Relaxed crystal structures

Sr2BiTaO6 (C2/m), relaxed in r2SCAN:
{"group": "C2/m", "cell": {"a": 10.141, "b": 5.917, "c": 5.974, "beta": 124.45}, "sites": [["Sr", "4i", 0.2465, 0, 0.7285], ["Bi", "2a", 0, 0, 0], ["Ta", "2d", 0, 0.5, 0.5], ["O", "4i", 0.2747, 0, 0.1712], ["O", "8j", 0.0597, 0.2647, 0.3338]]}

Sr2TaSbO6 (C2/m), relaxed in r2SCAN:
{"group": "C2/m", "cell": {"a": 10.072, "b": 5.843, "c": 5.93, "beta": 124.67}, "sites": [["Sr", "4i", 0.2471, 0, 0.7328], ["Sb", "2a", 0, 0, 0], ["Ta", "2d", 0, 0.5, 0.5], ["O", "4i", 0.2703, 0, 0.1743], ["O", "8j", 0.0553, 0.2614, 0.3261]]}

Sr2ZrTeO6 (C2/m), relaxed in r2SCAN:
{"group": "C2/m", "cell": {"a": 10.159, "b": 5.884, "c": 5.923, "beta": 125.33}, "sites": [["Sr", "4i", 0.2493, 0, 0.7351], ["Te", "2a", 0, 0, 0], ["Zr", "2d", 0, 0.5, 0.5], ["O", "4i", 0.2554, 0, 0.1622], ["O", "8j", 0.0526, 0.2529, 0.3086]]}

Sr2BiScO6 (R-3), relaxed in r2SCAN:
{"group": "R-3", "cell": {"a": 5.833, "c": 14.089}, "sites": [["Sr", "6c", 0, 0, 0.2504], ["Sc", "3a", 0, 0, 0], ["Bi", "3b", 0, 0, 0.5], ["O", "18f", 0.1001, 0.3346, 0.0829]]}

Sr2PbMoO6 (C2/m), relaxed in r2SCAN:
{"group": "C2/m", "cell": {"a": 10.08, "b": 5.871, "c": 6.023, "beta": 122.73}, "sites": [["Sr", "4i", 0.2434, 0, 0.7229], ["Pb", "2a", 0, 0, 0], ["Mo", "2d", 0, 0.5, 0.5], ["O", "4i", 0.2929, 0, 0.1783], ["O", "8j", 0.0689, 0.2705, 0.3563]]}

LiSr2ReO6 (I4/m), relaxed in r2SCAN:
{"group": "I4/m", "cell": {"a": 5.528, "c": 7.97}, "sites": [["Sr", "4d", 0, 0.5, 0.25], ["Li", "2a", 0, 0, 0], ["Re", "2b", 0, 0, 0.5], ["O", "4e", 0, 0, 0.2643], ["O", "8h", 0.3034, 0.2245, 0]]}

Sr2HgMoO6 (C2/m), relaxed in r2SCAN:
{"group": "C2/m", "cell": {"a": 10.03, "b": 5.724, "c": 5.868, "beta": 123.3}, "sites": [["Sr", "4i", 0.2464, 0, 0.7311], ["Hg", "2a", 0, 0, 0], ["Mo", "2d", 0, 0.5, 0.5], ["O", "4i", 0.2865, 0, 0.1871], ["O", "8j", 0.0593, 0.265, 0.3372]]}

Sr2AuTaO6 (I4/m), relaxed in r2SCAN:
{"group": "I4/m", "cell": {"a": 5.405, "c": 9.363}, "sites": [["Sr", "4d", 0, 0.5, 0.25], ["Au", "2a", 0, 0, 0], ["Ta", "2b", 0, 0, 0.5], ["O", "4e", 0, 0, 0.2897], ["O", "8h", 0.3176, 0.1826, 0]]}

Sr2CdMoO6 (C2/m), relaxed in r2SCAN:
{"group": "C2/m", "cell": {"a": 9.913, "b": 5.738, "c": 5.83, "beta": 124.84}, "sites": [["Sr", "4i", 0.2482, 0, 0.7363], ["Cd", "2a", 0, 0, 0], ["Mo", "2d", 0, 0.5, 0.5], ["O", "4i", 0.2746, 0, 0.1862], ["O", "8j", 0.05, 0.2658, 0.3243]]}
